Relaxed structures from a DFT study of Ru(C6H6)(chd) adsorbed on Ru(0001) precovered with 7.5 O per nm²

They can include metastable forms and reference structures, such as a clean host or a free molecule. Learned potentials proposed many of the starting structures, and made any amorphous part.

A slab (C12H14O12Ru101), relaxed in rev-vdW-DF2 with the first 50 atoms held:
139
Lattice="13.5531 0 0 -6.7765 11.7373 0 0 0 27.5" pbc="T T F"
Ru 0 1.565 6
Ru 2.711 1.565 6
Ru 5.421 1.565 6
Ru 8.132 1.565 6
Ru 10.842 1.565 6
Ru -1.355 3.912 6
Ru 1.355 3.912 6
Ru 4.066 3.912 6
Ru 6.777 3.912 6
Ru 9.487 3.912 6
Ru -2.711 6.26 6
Ru 0 6.26 6
Ru 2.711 6.26 6
Ru 5.421 6.26 6
Ru 8.132 6.26 6
Ru -4.066 8.607 6
Ru -1.355 8.607 6
Ru 1.355 8.607 6
Ru 4.066 8.607 6
Ru 6.776 8.607 6
Ru -5.421 10.955 6
Ru -2.711 10.955 6
Ru 0 10.955 6
Ru 2.711 10.955 6
Ru 5.421 10.955 6
Ru 1.355 0.782 8.138
Ru 4.066 0.782 8.138
Ru 6.777 0.782 8.138
Ru 9.487 0.782 8.138
Ru 12.198 0.782 8.138
Ru 0 3.13 8.138
Ru 2.711 3.13 8.138
Ru 5.421 3.13 8.138
Ru 8.132 3.13 8.138
Ru 10.843 3.13 8.138
Ru -1.355 5.477 8.138
Ru 1.355 5.477 8.138
Ru 4.066 5.477 8.138
Ru 6.777 5.477 8.138
Ru 9.487 5.477 8.138
Ru -2.711 7.825 8.138
Ru 0 7.825 8.138
Ru 2.711 7.825 8.138
Ru 5.421 7.825 8.138
Ru 8.132 7.825 8.138
Ru -4.066 10.172 8.138
Ru -1.355 10.172 8.138
Ru 1.355 10.172 8.138
Ru 4.066 10.172 8.138
Ru 6.777 10.172 8.138
Ru 0.003 1.563 10.238
Ru 5.42 1.557 10.244
Ru 9.491 3.91 10.25
Ru -4.06 8.613 10.244
Ru 2.732 1.566 10.332
Ru 8.145 1.571 10.264
Ru 10.855 1.563 10.297
Ru -1.346 3.902 10.296
Ru 1.357 3.906 10.258
Ru 4.075 3.912 10.254
Ru 6.782 3.899 10.297
Ru -2.709 6.245 10.263
Ru 0.002 6.268 10.255
Ru 2.715 6.251 10.327
Ru 5.422 6.259 10.253
Ru 8.146 6.262 10.297
Ru -1.339 8.595 10.298
Ru 1.349 8.611 10.254
Ru 4.076 8.608 10.327
Ru 6.781 8.6 10.254
Ru -5.411 10.936 10.332
Ru 0.019 10.947 10.298
Ru 2.705 10.949 10.255
Ru -2.719 10.959 10.256
Ru 5.428 10.956 10.258
Ru 6.798 0.792 12.342
Ru 9.465 0.778 12.342
Ru -1.362 5.499 12.342
Ru -2.707 7.801 12.342
Ru 1.405 0.754 12.404
Ru 12.227 0.798 12.418
Ru 0.001 3.097 12.419
Ru 2.727 3.132 12.417
Ru 5.446 3.096 12.399
Ru 8.145 3.136 12.379
Ru 10.841 3.13 12.364
Ru 1.358 5.455 12.428
Ru 6.788 5.471 12.351
Ru 9.488 5.464 12.374
Ru 2.758 7.798 12.404
Ru 8.174 7.82 12.4
Ru -0.033 7.853 12.45
Ru -1.3 10.14 12.384
Ru 1.314 10.186 12.45
Ru 4.087 10.182 12.428
Ru 6.782 10.157 12.417
Ru 4.044 0.769 12.473
Ru 4.064 5.52 12.458
Ru 5.383 7.805 12.458
Ru -4.065 10.198 12.472
O 0.057 1.531 13.675
O 5.519 1.527 13.67
O 1.346 3.9 13.675
O 4.098 3.91 13.651
O 5.495 6.217 13.695
O -0.081 6.253 13.659
O -3.984 8.542 13.67
O 1.42 8.57 13.651
O 6.795 8.581 13.651
O -2.618 10.902 13.666
O 2.676 11.029 13.658
O 5.427 10.969 13.674
C 10.641 3.197 14.623
C 9.343 2.533 14.673
C 8.097 3.282 14.694
C 10.649 4.653 14.674
C 9.419 5.428 14.69
H 9.312 1.454 14.838
H -1.954 5.169 14.835
H 11.543 2.642 14.893
H 7.176 2.752 14.948
C 8.173 4.716 14.939
H 9.477 6.49 14.944
H 7.254 5.282 15.109
Ru 9.444 3.936 16.444
H 8.598 1.647 17.879
H -2.472 5.747 17.878
C 9.146 2.573 18.079
C 10.514 4.832 18.079
H 11.053 1.61 18.266
H -1.301 3.59 18.269
H 7.271 3.76 18.285
C 8.364 3.757 18.28
C 9.103 4.977 18.28
H 8.595 5.944 18.283
C 10.485 2.404 18.774
C 11.284 3.724 18.775
H 10.314 2.044 19.805
H -2.032 4.042 19.807

A slab (C12H14O12Ru101), relaxed in rev-vdW-DF2 with the first 50 atoms held:
139
Lattice="13.5531 0 0 -6.7765 11.7373 0 0 0 27.5" pbc="T T F"
Ru 0 1.565 6
Ru 2.711 1.565 6
Ru 5.421 1.565 6
Ru 8.132 1.565 6
Ru 10.842 1.565 6
Ru -1.355 3.912 6
Ru 1.355 3.912 6
Ru 4.066 3.912 6
Ru 6.777 3.912 6
Ru 9.487 3.912 6
Ru -2.711 6.26 6
Ru 0 6.26 6
Ru 2.711 6.26 6
Ru 5.421 6.26 6
Ru 8.132 6.26 6
Ru -4.066 8.607 6
Ru -1.355 8.607 6
Ru 1.355 8.607 6
Ru 4.066 8.607 6
Ru 6.776 8.607 6
Ru -5.421 10.955 6
Ru -2.711 10.955 6
Ru 0 10.955 6
Ru 2.711 10.955 6
Ru 5.421 10.955 6
Ru 1.355 0.782 8.138
Ru 4.066 0.782 8.138
Ru 6.777 0.782 8.138
Ru 9.487 0.782 8.138
Ru 12.198 0.782 8.138
Ru 0 3.13 8.138
Ru 2.711 3.13 8.138
Ru 5.421 3.13 8.138
Ru 8.132 3.13 8.138
Ru 10.843 3.13 8.138
Ru -1.355 5.477 8.138
Ru 1.355 5.477 8.138
Ru 4.066 5.477 8.138
Ru 6.777 5.477 8.138
Ru 9.487 5.477 8.138
Ru -2.711 7.825 8.138
Ru 0 7.825 8.138
Ru 2.711 7.825 8.138
Ru 5.421 7.825 8.138
Ru 8.132 7.825 8.138
Ru -4.066 10.172 8.138
Ru -1.355 10.172 8.138
Ru 1.355 10.172 8.138
Ru 4.066 10.172 8.138
Ru 6.777 10.172 8.138
Ru 0.004 1.563 10.238
Ru 5.42 1.557 10.244
Ru 9.491 3.909 10.25
Ru -4.06 8.613 10.244
Ru 2.732 1.566 10.332
Ru 8.145 1.571 10.264
Ru 10.855 1.564 10.297
Ru -1.346 3.902 10.296
Ru 1.357 3.906 10.258
Ru 4.075 3.912 10.254
Ru 6.782 3.899 10.297
Ru -2.709 6.245 10.263
Ru 0.003 6.268 10.255
Ru 2.715 6.251 10.327
Ru 5.422 6.26 10.253
Ru 8.146 6.263 10.296
Ru -1.339 8.595 10.298
Ru 1.349 8.611 10.254
Ru 4.076 8.608 10.327
Ru 6.781 8.6 10.254
Ru -5.411 10.936 10.332
Ru 0.019 10.948 10.298
Ru 2.705 10.949 10.255
Ru -2.719 10.959 10.256
Ru 5.428 10.956 10.258
Ru 6.798 0.792 12.343
Ru 9.465 0.778 12.342
Ru -1.361 5.499 12.342
Ru -2.707 7.801 12.342
Ru 1.405 0.754 12.404
Ru 12.226 0.799 12.418
Ru 0 3.097 12.42
Ru 2.726 3.132 12.417
Ru 5.446 3.096 12.399
Ru 8.145 3.137 12.381
Ru 10.841 3.13 12.364
Ru 1.358 5.455 12.429
Ru 6.788 5.471 12.351
Ru 9.488 5.465 12.372
Ru 2.758 7.798 12.404
Ru 8.174 7.82 12.4
Ru -0.032 7.853 12.45
Ru -1.3 10.14 12.384
Ru 1.314 10.186 12.45
Ru 4.086 10.182 12.428
Ru 6.782 10.157 12.417
Ru 4.044 0.769 12.472
Ru 4.064 5.52 12.458
Ru 5.383 7.805 12.458
Ru -4.065 10.198 12.473
O 0.058 1.531 13.675
O 5.519 1.527 13.67
O 1.346 3.9 13.675
O 4.097 3.91 13.651
O 5.496 6.217 13.695
O -0.081 6.253 13.659
O -3.983 8.542 13.67
O 1.42 8.57 13.651
O 6.795 8.582 13.651
O -2.618 10.902 13.666
O 2.676 11.03 13.658
O 5.427 10.969 13.674
C 10.628 3.178 14.624
C 9.319 2.535 14.672
C 8.086 3.305 14.695
C 10.661 4.633 14.675
C 9.444 5.429 14.689
H 9.269 1.457 14.839
H -1.934 5.133 14.835
H 11.52 2.607 14.893
H 7.157 2.79 14.95
C 8.186 4.738 14.938
H 9.52 6.489 14.941
H 7.276 5.32 15.107
Ru 9.443 3.937 16.444
H 8.552 1.668 17.881
H -2.437 5.717 17.876
C 9.119 2.583 18.081
C 10.531 4.814 18.078
H 11.001 1.574 18.29
H -1.314 3.53 18.254
H 7.267 3.808 18.284
C 8.359 3.782 18.279
C 9.123 4.987 18.28
H 8.636 5.964 18.281
C 10.45 2.389 18.784
C 11.28 3.69 18.77
H 10.265 2.049 19.819
H -2.016 4.006 19.798

A slab (C12H14O12Ru101), relaxed in rev-vdW-DF2 with the first 50 atoms held:
139
Lattice="13.5531 0 0 -6.7765 11.7373 0 0 0 27.5" pbc="T T F"
Ru 0 1.565 6
Ru 2.711 1.565 6
Ru 5.421 1.565 6
Ru 8.132 1.565 6
Ru 10.842 1.565 6
Ru -1.355 3.912 6
Ru 1.355 3.912 6
Ru 4.066 3.912 6
Ru 6.777 3.912 6
Ru 9.487 3.912 6
Ru -2.711 6.26 6
Ru 0 6.26 6
Ru 2.711 6.26 6
Ru 5.421 6.26 6
Ru 8.132 6.26 6
Ru -4.066 8.607 6
Ru -1.355 8.607 6
Ru 1.355 8.607 6
Ru 4.066 8.607 6
Ru 6.776 8.607 6
Ru -5.421 10.955 6
Ru -2.711 10.955 6
Ru 0 10.955 6
Ru 2.711 10.955 6
Ru 5.421 10.955 6
Ru 1.355 0.782 8.138
Ru 4.066 0.782 8.138
Ru 6.777 0.782 8.138
Ru 9.487 0.782 8.138
Ru 12.198 0.782 8.138
Ru 0 3.13 8.138
Ru 2.711 3.13 8.138
Ru 5.421 3.13 8.138
Ru 8.132 3.13 8.138
Ru 10.843 3.13 8.138
Ru -1.355 5.477 8.138
Ru 1.355 5.477 8.138
Ru 4.066 5.477 8.138
Ru 6.777 5.477 8.138
Ru 9.487 5.477 8.138
Ru -2.711 7.825 8.138
Ru 0 7.825 8.138
Ru 2.711 7.825 8.138
Ru 5.421 7.825 8.138
Ru 8.132 7.825 8.138
Ru -4.066 10.172 8.138
Ru -1.355 10.172 8.138
Ru 1.355 10.172 8.138
Ru 4.066 10.172 8.138
Ru 6.777 10.172 8.138
Ru -0.002 1.565 10.234
Ru 5.431 1.564 10.242
Ru -0.002 6.263 10.246
Ru -4.056 8.602 10.231
Ru 2.718 1.576 10.313
Ru 8.124 1.564 10.29
Ru 10.855 1.568 10.292
Ru -1.353 3.904 10.294
Ru 1.353 3.906 10.257
Ru 4.077 3.913 10.26
Ru 6.783 3.899 10.301
Ru 9.485 3.908 10.254
Ru -2.713 6.255 10.265
Ru 2.716 6.251 10.326
Ru 5.422 6.261 10.254
Ru 8.145 6.264 10.301
Ru -1.341 8.591 10.294
Ru 1.361 8.615 10.266
Ru 4.08 8.606 10.322
Ru 6.788 8.598 10.261
Ru -5.416 10.944 10.312
Ru -2.718 10.952 10.287
Ru 0.015 10.95 10.27
Ru 2.703 10.951 10.266
Ru 5.428 10.957 10.258
Ru 9.49 0.788 12.347
Ru -1.364 5.503 12.336
Ru 1.442 0.727 12.418
Ru 3.98 0.74 12.416
Ru 6.756 0.798 12.423
Ru 12.218 0.8 12.415
Ru -0.007 3.101 12.418
Ru 2.711 3.149 12.406
Ru 5.434 3.1 12.403
Ru 8.141 3.126 12.396
Ru 10.831 3.131 12.362
Ru 1.343 5.464 12.435
Ru 6.79 5.475 12.355
Ru 9.489 5.468 12.378
Ru -2.69 7.844 12.351
Ru -0.026 7.794 12.438
Ru 2.759 7.79 12.4
Ru 8.176 7.831 12.41
Ru -1.361 10.146 12.361
Ru 4.076 10.178 12.431
Ru 6.776 10.161 12.405
Ru -4.028 10.259 12.412
Ru 4.065 5.524 12.452
Ru 5.391 7.808 12.455
Ru 1.371 10.166 12.487
O 0.073 1.516 13.65
O 4.092 3.923 13.642
O 1.42 8.513 13.649
O -3.955 8.671 13.639
O -0.087 10.937 13.647
O 5.348 1.527 13.651
O 1.339 3.901 13.671
O -0.099 6.229 13.689
O 5.493 6.223 13.694
O 6.803 8.587 13.652
O 2.742 11.049 13.68
O 5.432 10.967 13.664
C 10.601 3.211 14.618
C 9.298 2.554 14.678
C 8.058 3.31 14.708
C 10.618 4.668 14.66
C 9.39 5.449 14.689
H -1.983 5.178 14.822
H 9.261 1.477 14.85
H 11.499 2.651 14.893
H 9.457 6.509 14.944
H 7.136 2.785 14.971
C 8.143 4.743 14.951
H 7.228 5.315 15.127
Ru 9.425 3.968 16.447
H -2.53 5.839 17.838
H 8.656 1.672 17.918
C 9.18 2.616 18.101
C 10.484 4.912 18.058
H 11.118 1.712 18.276
H -1.293 3.725 18.254
H 7.275 3.751 18.31
C 8.367 3.779 18.295
C 9.071 5.02 18.27
H 8.535 5.972 18.267
C 10.531 2.493 18.782
C 11.291 3.837 18.763
H 10.382 2.139 19.818
H -2.031 4.175 19.79

A slab (C12H14O12Ru101), relaxed in rev-vdW-DF2 with the first 50 atoms held:
139
Lattice="13.5531 0 0 -6.7765 11.7373 0 0 0 27.5" pbc="T T F"
Ru 0 1.565 6
Ru 2.711 1.565 6
Ru 5.421 1.565 6
Ru 8.132 1.565 6
Ru 10.842 1.565 6
Ru -1.355 3.912 6
Ru 1.355 3.912 6
Ru 4.066 3.912 6
Ru 6.777 3.912 6
Ru 9.487 3.912 6
Ru -2.711 6.26 6
Ru 0 6.26 6
Ru 2.711 6.26 6
Ru 5.421 6.26 6
Ru 8.132 6.26 6
Ru -4.066 8.607 6
Ru -1.355 8.607 6
Ru 1.355 8.607 6
Ru 4.066 8.607 6
Ru 6.776 8.607 6
Ru -5.421 10.955 6
Ru -2.711 10.955 6
Ru 0 10.955 6
Ru 2.711 10.955 6
Ru 5.421 10.955 6
Ru 1.355 0.782 8.138
Ru 4.066 0.782 8.138
Ru 6.777 0.782 8.138
Ru 9.487 0.782 8.138
Ru 12.198 0.782 8.138
Ru 0 3.13 8.138
Ru 2.711 3.13 8.138
Ru 5.421 3.13 8.138
Ru 8.132 3.13 8.138
Ru 10.843 3.13 8.138
Ru -1.355 5.477 8.138
Ru 1.355 5.477 8.138
Ru 4.066 5.477 8.138
Ru 6.777 5.477 8.138
Ru 9.487 5.477 8.138
Ru -2.711 7.825 8.138
Ru 0 7.825 8.138
Ru 2.711 7.825 8.138
Ru 5.421 7.825 8.138
Ru 8.132 7.825 8.138
Ru -4.066 10.172 8.138
Ru -1.355 10.172 8.138
Ru 1.355 10.172 8.138
Ru 4.066 10.172 8.138
Ru 6.777 10.172 8.138
Ru 1.372 3.92 10.25
Ru 9.48 3.906 10.249
Ru 5.416 1.548 10.276
Ru 0.019 1.561 10.294
Ru 2.706 1.574 10.255
Ru 8.149 1.579 10.274
Ru 10.833 1.566 10.284
Ru -1.355 3.903 10.29
Ru 4.053 3.895 10.297
Ru 6.789 3.909 10.275
Ru 2.696 6.25 10.3
Ru 8.124 6.246 10.287
Ru -2.709 6.276 10.298
Ru 0.016 6.26 10.258
Ru 5.435 6.268 10.259
Ru -4.059 8.6 10.253
Ru -1.345 8.596 10.254
Ru 1.346 8.598 10.301
Ru 4.081 8.614 10.263
Ru 6.766 8.598 10.3
Ru -2.721 10.946 10.314
Ru 5.409 10.947 10.281
Ru -5.42 10.958 10.258
Ru -0.009 10.954 10.284
Ru 2.721 10.954 10.264
Ru 12.191 0.838 12.332
Ru 1.321 0.75 12.419
Ru 4.151 0.74 12.397
Ru 6.692 0.732 12.397
Ru 9.511 0.769 12.429
Ru -0.073 3.068 12.4
Ru 5.391 3.11 12.362
Ru 10.939 3.114 12.402
Ru 2.75 3.161 12.437
Ru 4.018 5.442 12.379
Ru -1.379 5.48 12.37
Ru 6.774 5.512 12.445
Ru 9.526 5.488 12.373
Ru -2.768 7.802 12.423
Ru 0.063 7.832 12.439
Ru 2.662 7.794 12.385
Ru 8.116 7.766 12.384
Ru -4.103 10.147 12.444
Ru 1.316 10.145 12.371
Ru 4.109 10.181 12.447
Ru 6.718 10.171 12.38
Ru -1.347 10.261 12.394
Ru 8.142 3.134 12.472
Ru 1.397 5.495 12.469
Ru 5.461 7.843 12.455
O 2.794 1.531 13.599
O 8.077 1.486 13.617
O 1.275 3.844 13.625
O 6.688 3.904 13.64
O 9.651 3.971 13.642
O 5.347 6.237 13.645
O 4.018 8.569 13.632
O -1.346 8.684 13.585
O 2.672 10.907 13.63
O -0.065 6.226 13.651
O -4.144 8.527 13.688
O -5.537 10.924 13.673
C 4.741 1.221 15.944
H 4.248 2.194 15.945
C 3.964 0.028 15.964
H 2.875 0.091 15.969
C 6.156 1.134 15.972
H 6.759 2.043 15.986
H -0.274 9.44 16.027
H -2.783 9.585 15.959
C -0.762 10.415 15.999
C -2.181 10.495 15.96
H 1.109 11.542 15.999
C 0.02 11.601 15.978
Ru -1.417 11.693 17.702
H 7.607 0.836 19.237
H -3.857 11.508 19.187
C 6.559 0.574 19.414
H -2.265 9.568 19.413
H 0.229 10.134 19.44
C -2.803 11.723 19.386
C -1.923 10.602 19.481
C -0.528 10.919 19.496
H 3.669 2.081 19.723
H 5.926 2.593 19.756
C 4.245 1.256 20.168
C 5.75 1.596 20.188
H 3.86 1.135 21.198
H 6.126 1.643 21.227
